Relaxed structures from a DFT study of GeH4 adsorbed on bare NiSi(010), in the setting Pnma, whose b is the shortest axis

They can include metastable forms and reference structures, such as a clean host or a free molecule. Learned potentials proposed many of the starting structures, and made any amorphous part.

A slab (GeH4Ni40Si40), relaxed in r2SCAN+rVV10 with the first 32 atoms held:
85
Lattice="10.1792 0 0 0 11.0949 0 0 0 24" pbc="T T F"
Si 4.181 0.468 5
Si 9.271 0.468 5
Si 1.636 2.305 5
Si 6.726 2.305 5
Ni 5.048 3.819 5
Ni 10.138 3.819 5
Ni 2.503 4.502 5
Ni 7.593 4.502 5
Si 4.181 6.016 5
Si 9.271 6.016 5
Si 1.636 7.853 5
Si 6.726 7.853 5
Ni 5.048 9.367 5
Ni 10.138 9.367 5
Ni 2.503 10.049 5
Ni 7.593 10.049 5
Ni 2.586 1.046 6.674
Ni 7.676 1.046 6.674
Ni 0.041 1.728 6.674
Ni 5.131 1.728 6.674
Si 3.453 3.242 6.674
Si 8.543 3.242 6.674
Si 0.908 5.079 6.674
Si 5.998 5.079 6.674
Ni 2.586 6.593 6.674
Ni 7.676 6.593 6.674
Ni 0.041 7.276 6.674
Ni 5.131 7.276 6.674
Si 3.453 8.79 6.674
Si 8.543 8.79 6.674
Si 0.908 10.627 6.674
Si 5.998 10.627 6.674
Si 9.271 5.845 8.199
Si 4.17 5.853 8.201
Si 1.641 8.014 8.195
Si 6.723 8.018 8.197
Ni 10.105 9.458 8.337
Si 4.166 0.561 8.412
Si 9.258 0.56 8.409
Si 1.613 2.204 8.416
Si 6.723 2.208 8.421
Ni 5.035 3.725 8.368
Ni 10.116 3.726 8.369
Ni 2.458 4.398 8.379
Ni 7.57 4.396 8.384
Ni 5.015 9.463 8.358
Ni 2.483 10.14 8.376
Ni 7.572 10.144 8.374
Ni 2.565 6.604 9.644
Ni 7.675 6.62 9.629
Ni 0.039 7.261 9.613
Ni 5.126 7.259 9.639
Si 5.967 5.169 9.911
Si 3.423 8.705 9.919
Si 8.529 8.722 9.918
Si 0.829 5.144 9.981
Ni 2.532 1.09 10.232
Ni 7.647 1.099 10.235
Ni 0.002 1.648 10.227
Ni 5.086 1.669 10.224
Si 3.508 3.312 10.157
Si 8.671 3.357 10.228
Si 0.928 10.524 10.166
Si 6.039 10.549 10.175
Si 6.672 2.769 11.548
Ni 2.482 4.917 11.502
Ni 7.558 4.949 11.503
Ni 5.008 8.931 11.525
Ni 10.104 8.898 11.546
Si 4.131 0.016 11.619
Si 1.577 2.78 11.553
Ni 4.977 4.192 11.608
Si 4.269 6.416 11.604
Si 9.323 6.489 11.561
Si 1.753 7.462 11.609
Si 6.803 7.451 11.595
Ni 2.429 9.689 11.606
Ni 7.52 9.67 11.615
Si 9.223 11.092 11.646
Ni 10.085 4.272 11.854
H 8.635 2.178 13.535
H 0.048 4.391 13.459
Ge 9.177 3.421 14.235
H 8.051 4.314 14.731
H 10.079 2.991 15.393

A slab (GeH4Ni40Si40), relaxed in r2SCAN+rVV10 with the first 32 atoms held:
85
Lattice="10.1792 0 0 0 11.0949 0 0 0 24" pbc="T T F"
Si 4.181 0.468 5
Si 9.271 0.468 5
Si 1.636 2.305 5
Si 6.726 2.305 5
Ni 5.048 3.819 5
Ni 10.138 3.819 5
Ni 2.503 4.502 5
Ni 7.593 4.502 5
Si 4.181 6.016 5
Si 9.271 6.016 5
Si 1.636 7.853 5
Si 6.726 7.853 5
Ni 5.048 9.367 5
Ni 10.138 9.367 5
Ni 2.503 10.049 5
Ni 7.593 10.049 5
Ni 2.586 1.046 6.674
Ni 7.676 1.046 6.674
Ni 0.041 1.728 6.674
Ni 5.131 1.728 6.674
Si 3.453 3.242 6.674
Si 8.543 3.242 6.674
Si 0.908 5.079 6.674
Si 5.998 5.079 6.674
Ni 2.586 6.593 6.674
Ni 7.676 6.593 6.674
Ni 0.041 7.276 6.674
Ni 5.131 7.276 6.674
Si 3.453 8.79 6.674
Si 8.543 8.79 6.674
Si 0.908 10.627 6.674
Si 5.998 10.627 6.674
Si 4.195 5.843 8.194
Si 9.28 5.891 8.224
Si 1.615 8.016 8.189
Si 6.723 8.014 8.21
Ni 10.097 9.452 8.334
Si 4.167 0.558 8.412
Si 9.262 0.568 8.421
Si 1.608 2.21 8.401
Si 6.72 2.202 8.43
Ni 5.032 3.717 8.387
Ni 10.119 3.742 8.373
Ni 2.474 4.39 8.373
Ni 7.572 4.413 8.353
Ni 5.004 9.463 8.373
Ni 2.48 10.13 8.365
Ni 7.579 10.142 8.39
Ni 2.594 6.61 9.577
Ni 7.676 6.623 9.657
Ni 0.055 7.277 9.713
Ni 5.112 7.267 9.656
Si 0.895 5.155 9.918
Si 5.977 5.164 9.905
Si 3.374 8.727 9.975
Si 8.566 8.74 9.956
Ni 2.541 1.052 10.156
Ni 0.03 1.679 10.245
Ni 5.085 1.669 10.248
Si 3.415 3.265 10.192
Si 8.592 3.299 10.154
Si 0.891 10.512 10.155
Si 6.06 10.553 10.159
Ni 7.644 1.106 10.271
Ni 2.466 4.947 11.505
Ni 7.562 4.898 11.501
Ni 5.022 8.972 11.503
Si 4.113 0 11.563
Si 6.685 2.739 11.628
Ni 4.969 4.134 11.555
Ni 10.079 4.161 11.596
Si 4.306 6.358 11.598
Si 9.329 6.361 11.609
Si 1.79 7.37 11.554
Si 6.811 7.495 11.592
Ni 7.561 9.726 11.612
Si 9.272 0.118 11.706
Si 1.601 2.67 11.748
Ni 2.362 9.703 11.75
Ni 10.081 8.685 11.782
H 1.986 2.082 13.075
H 2.15 10.37 13.262
H 10.101 8.708 13.379
Ge 0.487 10.344 13.432
H 0.371 10.416 14.959

A slab (GeH4Ni40Si40), relaxed in rev-vdW-DF2 with the first 32 atoms held:
85
Lattice="10.2708 0 0 0 11.1947 0 0 0 24.216" pbc="T T F"
Si 4.219 0.472 5.045
Si 9.354 0.472 5.045
Si 1.651 2.326 5.045
Si 6.787 2.326 5.045
Ni 5.093 3.853 5.045
Ni 10.229 3.853 5.045
Ni 2.526 4.543 5.045
Ni 7.661 4.543 5.045
Si 4.219 6.07 5.045
Si 9.354 6.07 5.045
Si 1.651 7.924 5.045
Si 6.787 7.924 5.045
Ni 5.093 9.451 5.045
Ni 10.229 9.451 5.045
Ni 2.526 10.139 5.045
Ni 7.661 10.139 5.045
Ni 2.609 1.055 6.734
Ni 7.745 1.055 6.734
Ni 0.041 1.744 6.734
Ni 5.177 1.744 6.734
Si 3.484 3.271 6.734
Si 8.62 3.271 6.734
Si 0.916 5.125 6.734
Si 6.052 5.125 6.734
Ni 2.609 6.652 6.734
Ni 7.745 6.652 6.734
Ni 0.041 7.341 6.734
Ni 5.177 7.341 6.734
Si 3.484 8.869 6.734
Si 8.62 8.869 6.734
Si 0.916 10.723 6.734
Si 6.052 10.723 6.734
Si 4.221 0.443 8.377
Si 9.34 0.468 8.404
Si 1.613 2.359 8.379
Si 6.769 2.352 8.398
Ni 5.063 3.864 8.426
Ni 10.211 3.865 8.411
Ni 2.498 4.548 8.414
Ni 7.654 4.548 8.426
Si 4.174 6.074 8.413
Si 9.351 6.061 8.42
Si 1.638 7.911 8.419
Si 6.763 7.932 8.398
Ni 5.078 9.448 8.42
Ni 10.214 9.445 8.402
Ni 2.512 10.122 8.39
Ni 7.647 10.137 8.422
Ni 2.605 1.052 9.948
Ni 7.742 1.089 10.066
Ni 0.04 1.731 10.095
Ni 5.152 1.737 10.054
Si 3.445 3.277 10.132
Si 8.679 3.285 10.137
Si 6.064 5.116 10.102
Ni 7.709 6.676 10.074
Ni 0.045 7.314 10.098
Ni 5.147 7.324 10.085
Si 3.479 8.895 10.117
Si 8.646 8.863 10.109
Si 0.926 10.713 10.076
Si 6.055 10.755 10.096
Si 0.963 5.075 10.177
Ni 2.593 6.672 10.158
Ni 5.058 3.827 11.636
Ni 7.625 4.522 11.65
Ni 5.043 9.504 11.645
Ni 7.624 10.156 11.631
Si 9.361 0.409 11.73
Si 4.225 0.47 11.744
Si 1.712 2.207 11.713
Si 6.788 2.368 11.723
Si 4.24 5.949 11.712
Si 9.308 6.017 11.679
Si 6.77 8.036 11.709
Ni 10.192 9.479 11.659
Ni 2.482 10.214 11.659
Si 1.665 8.063 11.759
Ni 10.246 3.842 11.858
Ni 2.499 4.439 11.896
H 9.819 3.525 13.364
H 2.673 4.927 13.414
Ge 1.067 4.374 13.905
H 0.537 5.656 14.588
H 1.487 3.326 14.955

A slab (GeH4Ni40Si40), relaxed in vdW-DF2 with the first 32 atoms held:
85
Lattice="10.5823 0 0 0 11.5342 0 0 0 24.9504" pbc="T T F"
Si 4.347 0.486 5.198
Si 9.638 0.486 5.198
Si 1.701 2.396 5.198
Si 6.992 2.396 5.198
Ni 5.248 3.97 5.198
Ni 10.54 3.97 5.198
Ni 2.602 4.68 5.198
Ni 7.894 4.68 5.198
Si 4.347 6.254 5.198
Si 9.638 6.254 5.198
Si 1.701 8.164 5.198
Si 6.992 8.164 5.198
Ni 5.248 9.738 5.198
Ni 10.54 9.738 5.198
Ni 2.602 10.447 5.198
Ni 7.894 10.447 5.198
Ni 2.688 1.087 6.938
Ni 7.98 1.087 6.938
Ni 0.043 1.796 6.938
Ni 5.334 1.796 6.938
Si 3.59 3.37 6.938
Si 8.881 3.37 6.938
Si 0.944 5.28 6.938
Si 6.236 5.28 6.938
Ni 2.688 6.854 6.938
Ni 7.98 6.854 6.938
Ni 0.043 7.564 6.938
Ni 5.334 7.564 6.938
Si 3.59 9.138 6.938
Si 8.881 9.138 6.938
Si 0.944 11.048 6.938
Si 6.236 11.048 6.938
Si 4.336 0.454 8.628
Si 9.604 0.475 8.647
Si 1.642 2.44 8.619
Si 6.956 2.429 8.641
Si 4.28 6.231 8.642
Si 9.618 6.22 8.647
Si 6.955 8.194 8.627
Ni 2.608 10.406 8.646
Ni 5.237 4.005 8.674
Ni 10.537 4.006 8.665
Ni 2.588 4.648 8.668
Ni 7.905 4.651 8.681
Si 1.672 8.171 8.655
Ni 5.252 9.77 8.667
Ni 10.541 9.766 8.651
Ni 7.898 10.421 8.67
Ni 2.66 1.115 10.236
Ni 7.928 6.907 10.345
Ni 5.288 7.514 10.346
Ni 7.958 1.159 10.374
Ni 0.016 1.75 10.408
Ni 5.289 1.764 10.377
Si 3.569 3.353 10.441
Si 6.256 5.314 10.382
Ni 2.652 6.896 10.442
Ni 0.026 7.502 10.362
Si 3.597 9.108 10.397
Si 8.92 9.089 10.391
Si 0.967 11.072 10.37
Si 6.258 11.117 10.39
Si 8.976 3.362 10.451
Si 1.004 5.261 10.483
Ni 5.228 3.992 11.922
Ni 7.871 4.672 11.914
Ni 5.22 9.784 11.904
Ni 10.522 9.765 11.925
Ni 7.872 10.421 11.902
Ni 2.581 10.466 11.922
Si 1.739 2.34 12.004
Si 6.977 2.518 12.046
Si 4.359 6.125 12.036
Si 9.572 6.192 11.995
Si 6.961 8.292 12.036
Si 4.335 0.407 12.077
Si 9.616 0.361 12.067
Si 1.699 8.315 12.095
Ni 10.578 4.021 12.203
Ni 2.6 4.567 12.208
H 10.208 3.699 13.761
H 2.628 5.038 13.815
Ge 1.092 4.511 14.373
H 0.559 5.772 15.093
H 1.526 3.431 15.387

A slab (GeH4Ni40Si40), relaxed in RPBE with the first 32 atoms held:
85
Lattice="10.3644 0 0 0 11.2968 0 0 0 24.4368" pbc="T T F"
Si 4.257 0.476 5.091
Si 9.44 0.476 5.091
Si 1.666 2.347 5.091
Si 6.848 2.347 5.091
Ni 5.14 3.889 5.091
Ni 10.322 3.889 5.091
Ni 2.549 4.584 5.091
Ni 7.731 4.584 5.091
Si 4.257 6.125 5.091
Si 9.44 6.125 5.091
Si 1.666 7.996 5.091
Si 6.848 7.996 5.091
Ni 5.14 9.537 5.091
Ni 10.322 9.537 5.091
Ni 2.549 10.232 5.091
Ni 7.731 10.232 5.091
Ni 2.633 1.065 6.795
Ni 7.816 1.065 6.795
Ni 0.042 1.759 6.795
Ni 5.224 1.759 6.795
Si 3.516 3.301 6.795
Si 8.699 3.301 6.795
Si 0.924 5.171 6.795
Si 6.107 5.171 6.795
Ni 2.633 6.713 6.795
Ni 7.816 6.713 6.795
Ni 0.042 7.408 6.795
Ni 5.224 7.408 6.795
Si 3.516 8.95 6.795
Si 8.699 8.95 6.795
Si 0.924 10.82 6.795
Si 6.107 10.82 6.795
Si 9.442 5.944 8.345
Si 4.218 5.96 8.347
Si 6.848 8.187 8.32
Si 1.695 8.127 8.368
Si 9.418 0.537 8.509
Si 1.646 2.246 8.542
Ni 5.113 3.804 8.538
Ni 2.492 4.482 8.54
Ni 10.3 9.615 8.475
Ni 5.104 9.664 8.511
Ni 2.533 10.312 8.51
Ni 7.693 10.342 8.532
Si 4.231 0.593 8.574
Si 6.832 2.255 8.563
Ni 10.3 3.791 8.558
Ni 7.707 4.472 8.55
Ni 5.222 7.411 9.748
Ni 7.809 6.76 9.789
Ni 0.036 7.401 9.774
Ni 2.634 6.71 9.93
Si 6.082 5.282 10.094
Si 3.491 8.893 10.1
Si 8.685 8.898 10.077
Si 0.87 5.279 10.178
Ni 10.325 1.621 10.333
Si 0.951 10.696 10.335
Ni 2.563 1.104 10.385
Ni 7.769 1.152 10.425
Ni 5.168 1.734 10.424
Si 3.56 3.43 10.4
Si 6.136 10.766 10.371
Si 8.883 3.45 10.468
Si 1.443 2.923 11.479
Si 6.796 2.87 11.744
Ni 7.726 5.06 11.725
Ni 5.102 9.095 11.738
Si 9.381 0.002 11.803
Si 4.198 0.056 11.822
Ni 5.059 4.33 11.845
Si 4.408 6.614 11.762
Si 9.453 6.706 11.77
Si 6.941 7.617 11.793
Ni 10.276 9.07 11.759
Ni 2.483 9.909 11.825
Ni 7.655 9.86 11.815
Si 1.798 7.689 11.857
Ni 2.523 5.207 12.06
Ni 10.323 4.52 12.182
H 3.017 4.96 13.542
H 9.964 4.335 13.734
Ge 1.296 4.785 14.159
H 1.639 3.543 15.014
H 1.074 6 15.087

A slab (GeH4Ni40Si40), relaxed in rev-vdW-DF2 with the first 32 atoms held:
85
Lattice="10.2708 0 0 0 11.1947 0 0 0 24.216" pbc="T T F"
Si 4.219 0.472 5.045
Si 9.354 0.472 5.045
Si 1.651 2.326 5.045
Si 6.787 2.326 5.045
Ni 5.093 3.853 5.045
Ni 10.229 3.853 5.045
Ni 2.526 4.543 5.045
Ni 7.661 4.543 5.045
Si 4.219 6.07 5.045
Si 9.354 6.07 5.045
Si 1.651 7.924 5.045
Si 6.787 7.924 5.045
Ni 5.093 9.451 5.045
Ni 10.229 9.451 5.045
Ni 2.526 10.139 5.045
Ni 7.661 10.139 5.045
Ni 2.609 1.055 6.734
Ni 7.745 1.055 6.734
Ni 0.041 1.744 6.734
Ni 5.177 1.744 6.734
Si 3.484 3.271 6.734
Si 8.62 3.271 6.734
Si 0.916 5.125 6.734
Si 6.052 5.125 6.734
Ni 2.609 6.652 6.734
Ni 7.745 6.652 6.734
Ni 0.041 7.341 6.734
Ni 5.177 7.341 6.734
Si 3.484 8.869 6.734
Si 8.62 8.869 6.734
Si 0.916 10.723 6.734
Si 6.052 10.723 6.734
Si 4.226 5.913 8.279
Si 9.348 5.96 8.307
Si 1.619 8.072 8.272
Si 6.772 8.066 8.296
Ni 10.207 3.784 8.44
Ni 2.497 4.431 8.443
Ni 7.639 4.457 8.422
Ni 5.048 9.543 8.44
Ni 10.189 9.537 8.408
Ni 2.499 10.212 8.432
Si 4.19 0.56 8.48
Si 9.33 0.573 8.491
Si 1.608 2.232 8.471
Si 6.765 2.226 8.496
Ni 5.075 3.76 8.453
Ni 7.644 10.224 8.458
Ni 2.617 6.672 9.684
Ni 7.74 6.688 9.78
Ni 0.052 7.336 9.82
Ni 5.156 7.326 9.782
Si 0.91 5.196 9.996
Si 6.044 5.197 9.992
Si 8.652 8.827 10.038
Si 3.42 8.816 10.058
Ni 2.565 1.062 10.228
Si 8.67 3.328 10.231
Si 0.907 10.606 10.243
Si 6.109 10.656 10.229
Ni 7.711 1.117 10.338
Ni 0.031 1.701 10.319
Ni 5.133 1.691 10.315
Si 3.451 3.297 10.271
Ni 5.023 4.141 11.649
Ni 7.636 4.899 11.605
Ni 2.486 4.974 11.61
Ni 5.069 9.105 11.608
Si 4.15 0.049 11.688
Si 6.747 2.727 11.744
Ni 10.175 4.188 11.686
Si 4.358 6.366 11.727
Si 9.407 6.394 11.731
Si 1.821 7.469 11.672
Si 6.874 7.622 11.713
Ni 7.637 9.851 11.695
Si 9.357 0.142 11.791
Si 1.61 2.683 11.833
Ni 2.398 9.808 11.844
Ni 10.168 8.752 11.891
H 2.003 2.081 13.164
H 2.196 10.443 13.375
H 10.193 8.806 13.496
Ge 0.505 10.464 13.537
H 0.392 10.53 15.083

A slab (GeH4Ni40Si40), relaxed in vdW-DF2 with the first 32 atoms held:
85
Lattice="10.5823 0 0 0 11.5342 0 0 0 24.9504" pbc="T T F"
Si 4.347 0.486 5.198
Si 9.638 0.486 5.198
Si 1.701 2.396 5.198
Si 6.992 2.396 5.198
Ni 5.248 3.97 5.198
Ni 10.54 3.97 5.198
Ni 2.602 4.68 5.198
Ni 7.894 4.68 5.198
Si 4.347 6.254 5.198
Si 9.638 6.254 5.198
Si 1.701 8.164 5.198
Si 6.992 8.164 5.198
Ni 5.248 9.738 5.198
Ni 10.54 9.738 5.198
Ni 2.602 10.447 5.198
Ni 7.894 10.447 5.198
Ni 2.688 1.087 6.938
Ni 7.98 1.087 6.938
Ni 0.043 1.796 6.938
Ni 5.334 1.796 6.938
Si 3.59 3.37 6.938
Si 8.881 3.37 6.938
Si 0.944 5.28 6.938
Si 6.236 5.28 6.938
Ni 2.688 6.854 6.938
Ni 7.98 6.854 6.938
Ni 0.043 7.564 6.938
Ni 5.334 7.564 6.938
Si 3.59 9.138 6.938
Si 8.881 9.138 6.938
Si 0.944 11.048 6.938
Si 6.236 11.048 6.938
Si 4.302 0.471 8.637
Ni 7.89 4.624 8.649
Si 9.595 6.211 8.611
Si 1.661 8.201 8.638
Si 6.967 8.206 8.621
Ni 5.247 9.763 8.633
Si 9.617 0.513 8.665
Si 1.641 2.382 8.671
Si 6.969 2.393 8.665
Ni 5.249 3.979 8.665
Ni 10.542 3.994 8.672
Ni 2.601 4.617 8.725
Si 4.299 6.218 8.662
Ni 10.547 9.8 8.689
Ni 2.609 10.411 8.674
Ni 7.899 10.45 8.65
Ni 7.947 6.889 10.277
Ni 10.574 7.538 10.285
Si 8.931 9.102 10.319
Ni 2.652 1.093 10.374
Ni 7.958 1.139 10.446
Ni 5.306 1.729 10.389
Si 3.572 3.252 10.445
Si 8.905 3.316 10.404
Si 6.261 5.322 10.356
Si 0.903 5.388 10.372
Ni 2.625 6.952 10.411
Ni 5.336 7.49 10.373
Si 3.669 9.075 10.377
Si 6.237 11.091 10.355
Ni 0.031 1.764 10.503
Si 0.915 11.047 10.494
Ni 2.534 4.702 11.807
Ni 7.851 10.381 11.802
Ni 5.217 4.002 11.872
Ni 10.459 4.12 11.926
Ni 7.858 4.672 11.888
Si 1.431 8.441 11.939
Ni 5.326 9.69 11.904
Ni 2.615 10.381 11.854
Si 9.657 0.189 11.985
Si 4.387 0.279 12.044
Si 4.293 6.129 12.001
Si 6.953 2.526 12.086
Si 1.619 2.578 12.111
Si 9.512 6.248 12.201
Si 7.155 8.214 12.187
Ni 9.719 8.485 12.605
H 1.894 1.904 13.42
H 9.997 9.32 14.122
Ge 10.12 10.97 14.281
H 0.949 11.147 14.908
H 9.029 11.286 15.338

A slab (GeH4Ni40Si40), relaxed in RPBE with the first 32 atoms held:
85
Lattice="10.3644 0 0 0 11.2968 0 0 0 24.4368" pbc="T T F"
Si 4.257 0.476 5.091
Si 9.44 0.476 5.091
Si 1.666 2.347 5.091
Si 6.848 2.347 5.091
Ni 5.14 3.889 5.091
Ni 10.322 3.889 5.091
Ni 2.549 4.584 5.091
Ni 7.731 4.584 5.091
Si 4.257 6.125 5.091
Si 9.44 6.125 5.091
Si 1.666 7.996 5.091
Si 6.848 7.996 5.091
Ni 5.14 9.537 5.091
Ni 10.322 9.537 5.091
Ni 2.549 10.232 5.091
Ni 7.731 10.232 5.091
Ni 2.633 1.065 6.795
Ni 7.816 1.065 6.795
Ni 0.042 1.759 6.795
Ni 5.224 1.759 6.795
Si 3.516 3.301 6.795
Si 8.699 3.301 6.795
Si 0.924 5.171 6.795
Si 6.107 5.171 6.795
Ni 2.633 6.713 6.795
Ni 7.816 6.713 6.795
Ni 0.042 7.408 6.795
Ni 5.224 7.408 6.795
Si 3.516 8.95 6.795
Si 8.699 8.95 6.795
Si 0.924 10.82 6.795
Si 6.107 10.82 6.795
Si 4.265 5.928 8.325
Si 1.643 8.176 8.325
Si 6.843 8.181 8.341
Si 9.449 5.981 8.358
Ni 5.121 3.772 8.545
Ni 10.3 3.801 8.523
Ni 2.513 4.454 8.524
Ni 7.706 4.48 8.507
Ni 10.278 9.636 8.488
Ni 5.09 9.652 8.528
Ni 2.521 10.322 8.522
Ni 7.715 10.34 8.543
Si 4.239 0.579 8.563
Si 9.432 0.592 8.58
Si 1.632 2.238 8.555
Si 6.842 2.23 8.586
Ni 2.636 6.73 9.721
Ni 7.812 6.749 9.791
Ni 5.199 7.395 9.786
Ni 0.053 7.404 9.862
Si 0.911 5.247 10.084
Si 6.085 5.265 10.066
Si 3.433 8.878 10.142
Si 8.72 8.895 10.12
Ni 2.586 1.074 10.345
Si 8.757 3.365 10.345
Si 0.909 10.697 10.349
Ni 0.031 1.713 10.446
Ni 5.175 1.696 10.436
Si 3.476 3.329 10.384
Si 6.183 10.737 10.351
Ni 7.784 1.129 10.469
Ni 7.698 5.01 11.698
Ni 2.51 5.061 11.715
Si 1.822 7.497 11.74
Ni 5.118 9.103 11.702
Si 4.181 11.266 11.732
Si 6.799 2.813 11.801
Ni 5.058 4.233 11.758
Ni 10.268 4.251 11.809
Si 4.392 6.496 11.783
Si 9.509 6.479 11.802
Si 6.955 7.616 11.777
Ni 7.705 9.881 11.823
Si 9.452 0.084 11.9
Si 1.631 2.738 11.945
Ni 10.256 8.813 11.995
Ni 2.408 9.854 11.963
H 2.03 2.175 13.291
H 2.167 10.506 13.519
H 10.308 8.863 13.623
Ge 0.486 10.523 13.693
H 0.362 10.591 15.243
